Relaxed structures from a DFT study of Mn on La's site in La2O3 (P-3m1)

They can include metastable forms and reference structures, such as a clean host or a free molecule. Learned potentials proposed many of the starting structures, and made any amorphous part.

A periodic cell (La47MnO72, net moment 4 μB), relaxed in HSE06:
120
Lattice="0 13.6321 0 11.8057 -6.816 0 0 -6.816 -12.254" pbc="T T T"
O 5.922 -10.225 -12.243
O 4.21 -6.962 -12.171
O 7.869 -6.833 -12.247
O 9.816 -3.409 -12.243
O 1.966 -3.093 -12.184
O 11.529 -0.146 -12.171
O 7.869 -0.018 -12.246
La 9.855 -7.946 -10.75
La 0.001 -4.553 -10.788
La 3.931 -4.553 -10.788
La 11.776 -4.523 -10.754
La 1.966 -1.135 -10.757
La 5.884 -1.13 -10.75
La 3.962 2.293 -10.754
La 1.966 5.693 -10.795
La 5.911 -7.951 -10.745
La 7.861 -4.564 -10.741
La 9.827 -1.135 -10.745
La 7.877 2.252 -10.741
O 7.928 -9.123 -10.091
O 11.779 -9.101 -10.069
O 1.966 -5.677 -10.149
O 9.831 -5.682 -10.09
O 3.959 -2.284 -10.069
O 7.81 -2.307 -10.091
O 5.908 1.134 -10.09
O 1.966 1.21 -10.13
O 0.016 4.536 -10.068
O 3.917 4.536 -10.068
O 5.905 -5.656 -10.048
O 9.833 1.16 -10.048
O 5.92 -7.959 -8.269
O 9.838 -7.944 -8.293
O 0.014 -4.555 -8.309
O 3.918 -4.554 -8.309
O 7.873 -4.548 -8.279
O 11.787 -4.541 -8.31
O 1.966 -1.123 -8.298
O 5.9 -1.127 -8.293
O 9.818 -1.143 -8.269
O 3.951 2.275 -8.31
O 7.865 2.268 -8.28
O 1.966 5.702 -8.325
La 11.803 -9.099 -7.675
La 9.833 -5.683 -7.653
La 3.936 -2.283 -7.675
La 7.85 -2.278 -7.655
La 5.905 1.133 -7.653
La 1.966 1.157 -7.698
La 7.888 4.538 -7.655
La 0.009 4.556 -7.674
La 3.924 4.556 -7.674
La 1.966 7.949 -7.668
La 5.891 -5.675 -7.647
La 9.847 1.141 -7.647
O 1.966 3.392 -6.163
O 7.901 -6.814 -6.089
O 1.966 -3.365 -6.114
O 5.879 -3.4 -6.126
O 9.87 -3.443 -6.091
O 0.021 0.034 -6.122
O 3.912 0.034 -6.123
O 7.837 0.002 -6.089
O 5.868 3.374 -6.092
O 9.859 3.416 -6.125
O 0.018 6.809 -6.115
O 3.915 6.809 -6.115
La 11.754 -4.517 -4.7
La 1.966 -1.172 -4.706
La 3.984 2.299 -4.7
La 9.829 -7.953 -4.622
La 7.88 -4.565 -4.594
La 3.938 -4.526 -4.594
La 5.909 -1.137 -4.622
La 9.846 -1.141 -4.599
La 7.859 2.251 -4.594
La 11.8 2.289 -4.594
La 1.966 5.701 -4.623
La 5.892 5.675 -4.599
O 7.881 -2.287 -3.967
O 3.898 -2.246 -3.954
O 1.966 1.152 -4.028
O 0.004 4.513 -3.954
O 3.929 4.513 -3.954
O 7.857 4.529 -3.967
O 1.966 7.978 -3.956
O 0.034 11.386 -3.954
O 9.871 -5.665 -3.942
O 9.842 1.133 -3.949
O 5.867 1.151 -3.942
O 5.896 7.949 -3.949
Mn 1.967 1.155 -2.252
O 7.894 -4.565 -2.161
O 5.926 -1.153 -2.223
O 9.859 -1.157 -2.166
O 1.966 -0.825 -2.188
O 0.257 2.123 -2.185
O 3.675 2.123 -2.185
O 7.844 2.251 -2.161
O 11.803 2.31 -2.157
O 1.966 5.717 -2.221
O 5.879 5.66 -2.166
O 9.812 5.663 -2.222
O 3.935 9.126 -2.157
La 9.917 -5.708 -1.515
La 7.878 -2.285 -1.533
La 3.909 -2.18 -1.523
La 5.821 1.109 -1.515
La 9.839 1.131 -1.517
La 0.062 4.491 -1.521
La 3.871 4.491 -1.521
La 7.86 4.531 -1.533
La 5.899 7.948 -1.517
La 1.966 7.973 -1.529
La 0.023 11.452 -1.523
O 9.964 -3.49 -0.075
O 5.775 3.327 -0.075
O 1.966 10.398 -0.09
O 11.799 0.005 -0.006
O 3.939 6.821 -0.006

A periodic cell (La47MnO72, charge +1, net moment 3 μB), relaxed in HSE06:
120
Lattice="0 13.6321 0 11.8057 -6.816 0 0 -6.816 -12.254" pbc="T T T"
O 7.924 -6.846 -12.232
O 5.919 -3.412 -12.22
O 9.816 -3.382 -12.246
O 1.994 -3.289 -12.183
O 3.945 0.029 -12.219
O 5.913 3.388 -12.249
O 4.189 -6.979 -12.074
La 9.854 -7.946 -10.755
La 0.03 -4.57 -10.794
La 4.003 -4.624 -10.774
La 11.8 -4.485 -10.757
La 2.088 5.698 -10.805
La 5.939 -7.968 -10.72
La 7.873 -4.558 -10.735
La 9.735 -1.191 -10.73
La 5.853 -1.146 -10.736
La 1.97 -1.017 -10.724
La 3.979 2.282 -10.734
La 7.879 2.255 -10.748
O 0.05 -2.307 -10.162
O 9.895 1.093 -10.189
O 0.007 4.644 -10.195
O 7.94 -9.133 -10.073
O 1.994 -5.688 -10.121
O 9.866 -5.665 -10.104
O 3.88 -2.312 -10.134
O 7.824 -2.276 -10.056
O 5.921 1.13 -10.069
O 1.963 1.195 -10.104
O 5.95 -5.679 -10.038
O 3.965 4.516 -10.032
O 0.013 -4.565 -8.364
O 9.888 -7.942 -8.325
O 3.951 -4.569 -8.327
O 7.891 -4.538 -8.276
O 11.804 -4.475 -8.346
O 9.803 -1.153 -8.321
O 1.959 -1.095 -8.329
O 5.839 -1.135 -8.277
O 7.911 2.233 -8.323
O 3.954 2.264 -8.28
O 2 5.659 -8.306
O 5.943 -7.961 -8.249
La 9.863 -5.672 -7.664
La 0.013 -2.306 -7.692
La 3.892 -2.314 -7.686
La 9.873 1.128 -7.673
La 0.001 4.594 -7.701
La 1.983 7.93 -7.675
La 5.92 -5.682 -7.631
La 7.822 -2.271 -7.626
La 1.964 1.176 -7.635
La 5.925 1.159 -7.63
La 3.982 4.534 -7.626
La 7.923 4.516 -7.646
O 1.956 -3.384 -6.182
O 11.789 -0.007 -6.185
O 6.004 3.397 -6.161
O 9.904 3.404 -6.182
O 7.949 -6.807 -6.089
O 5.876 -3.408 -6.134
O 9.862 -3.41 -6.092
O 7.842 -0.012 -6.125
O 0.018 0.076 -6.113
O 3.923 6.816 -6.128
O 3.77 0.046 -6.02
O 1.915 3.309 -6.048
La 11.784 -4.496 -4.654
La 1.968 -1.137 -4.659
La 9.851 -7.92 -4.596
La 3.939 -4.551 -4.614
La 7.879 -4.55 -4.615
La 5.878 -1.146 -4.611
La 9.811 -1.131 -4.636
La 7.828 2.262 -4.605
La 11.784 2.279 -4.62
La 1.977 5.681 -4.613
La 5.93 5.667 -4.631
La 3.833 2.213 -4.468
O 7.857 -2.275 -3.975
O 5.855 1.128 -3.961
O 9.825 1.145 -3.973
O 3.948 4.533 -3.994
O 7.905 4.541 -3.958
O 5.904 7.943 -3.979
O 1.953 7.953 -3.971
O 9.861 -5.649 -3.893
O 3.894 -2.274 -3.947
O 11.789 -2.25 -3.938
O 0.01 11.36 -3.935
O 1.815 1.071 -3.743
O 7.854 -4.543 -2.18
O 5.898 -1.151 -2.204
O 9.824 -1.125 -2.195
O 7.839 2.256 -2.168
O 11.793 2.27 -2.165
O 1.981 5.676 -2.18
O 5.916 5.678 -2.195
O 3.937 9.096 -2.18
O 1.949 -1.001 -2.133
O 0.136 2.25 -2.081
O 3.95 2.318 -2.105
O 9.853 5.695 -2.134
Mn 1.262 0.744 -1.935
La 3.977 4.537 -1.56
La 9.802 -5.649 -1.503
La 7.859 -2.268 -1.526
La 3.933 -2.24 -1.519
La 11.773 -2.222 -1.55
La 5.833 1.123 -1.512
La 9.806 1.134 -1.531
La 7.873 4.534 -1.526
La 11.804 4.52 -1.519
La 1.968 7.958 -1.535
La 5.893 7.957 -1.531
O 0.269 0.176 -0.381
O 9.851 -3.417 -0.082
O 1.99 10.287 -0.054
O 0.028 6.802 -0.03
O 7.871 6.799 -0.005

A periodic cell (La47MnO72, charge -1, net moment 5 μB), relaxed in HSE06:
120
Lattice="0 13.6321 0 11.8057 -6.816 0 0 -6.816 -12.254" pbc="T T T"
O 4.192 -6.967 -12.16
O 7.895 -6.845 -12.227
O 9.821 -3.432 -12.24
O 1.969 -3.085 -12.173
O 11.552 -0.151 -12.16
O 0.015 0.041 -12.247
O 3.922 0.041 -12.248
O 7.848 -0.029 -12.226
O 5.922 3.384 -12.24
La 0.002 -4.54 -10.786
La 3.936 -4.54 -10.787
La 1.969 5.707 -10.801
La 5.899 -7.955 -10.741
La 9.838 -7.956 -10.744
La 7.874 -4.573 -10.738
La 11.793 -4.536 -10.736
La 1.969 -1.129 -10.741
La 5.905 -1.14 -10.744
La 9.845 -1.139 -10.741
La 7.869 2.243 -10.738
La 3.951 2.281 -10.736
O 1.969 -5.657 -10.155
O 7.905 -9.133 -10.091
O 11.785 -9.087 -10.063
O 5.906 -5.66 -10.058
O 9.845 -5.689 -10.074
O 3.959 -2.271 -10.063
O 7.839 -2.317 -10.091
O 5.898 1.127 -10.074
O 1.969 1.198 -10.072
O 9.838 1.156 -10.058
O 0.027 4.527 -10.064
O 3.91 4.527 -10.064
O 5.91 -7.954 -8.275
O 9.81 -7.963 -8.311
O 7.874 -4.562 -8.283
O 0.007 -4.548 -8.318
O 3.93 -4.548 -8.318
O 11.802 -4.548 -8.272
O 1.969 -1.114 -8.265
O 5.934 -1.147 -8.311
O 9.833 -1.138 -8.275
O 3.942 2.268 -8.271
O 7.869 2.254 -8.283
O 1.969 5.732 -8.35
La 11.791 -9.081 -7.658
La 5.892 -5.677 -7.651
La 3.952 -2.265 -7.658
La 7.879 -2.295 -7.652
La 9.851 1.139 -7.651
La 7.865 4.521 -7.653
La 0.033 4.56 -7.662
La 3.905 4.56 -7.662
La 1.969 7.975 -7.672
La 9.842 -5.705 -7.637
La 5.901 1.111 -7.637
La 1.969 1.154 -7.648
O 11.709 -6.861 -6.174
O 4.035 -0.045 -6.174
O 1.969 3.525 -6.211
O 7.889 -6.827 -6.083
O 1.969 -3.405 -6.127
O 5.896 -3.409 -6.121
O 9.833 -3.426 -6.098
O 7.855 -0.011 -6.083
O 5.911 3.39 -6.097
O 9.847 3.406 -6.121
O 0.018 6.822 -6.117
O 3.919 6.823 -6.118
La 11.78 -4.531 -4.658
La 1.969 -1.152 -4.666
La 3.964 2.285 -4.659
La 9.828 -7.959 -4.621
La 7.884 -4.564 -4.592
La 3.939 -4.532 -4.599
La 5.915 -1.143 -4.622
La 9.844 -1.145 -4.597
La 7.86 2.252 -4.592
La 1.969 5.702 -4.629
La 5.9 5.671 -4.598
La -0.001 9.1 -4.599
O 1.969 1.145 -4.271
O 3.913 -2.254 -3.96
O 0.007 4.521 -3.962
O 3.931 4.521 -3.962
O 1.969 7.98 -3.954
O 0.025 11.378 -3.959
O 9.867 -5.675 -3.944
O 7.888 -2.293 -3.948
O 5.876 1.141 -3.945
O 9.843 1.131 -3.945
O 7.855 4.523 -3.948
O 5.901 7.947 -3.945
O 7.898 -4.568 -2.152
O 5.927 -1.153 -2.204
O 9.863 -1.155 -2.158
O 1.969 -0.934 -2.191
O 0.172 2.177 -2.184
O 3.766 2.177 -2.185
O 7.845 2.248 -2.152
O 1.969 5.711 -2.219
O 5.88 5.661 -2.158
O 9.816 5.663 -2.203
O -0.001 9.12 -2.166
O 3.939 9.12 -2.167
Mn 1.969 1.139 -2.126
La 9.926 -5.702 -1.518
La 7.882 -2.287 -1.522
La 3.907 -2.195 -1.525
La 5.817 1.114 -1.518
La 9.846 1.134 -1.511
La 0.064 4.486 -1.525
La 3.874 4.486 -1.525
La 7.861 4.529 -1.521
La 1.969 7.97 -1.523
La 5.897 7.95 -1.512
La 0.03 11.437 -1.525
O 1.969 10.335 -0.062
O 9.937 -3.466 -0.043
O 5.808 3.351 -0.043
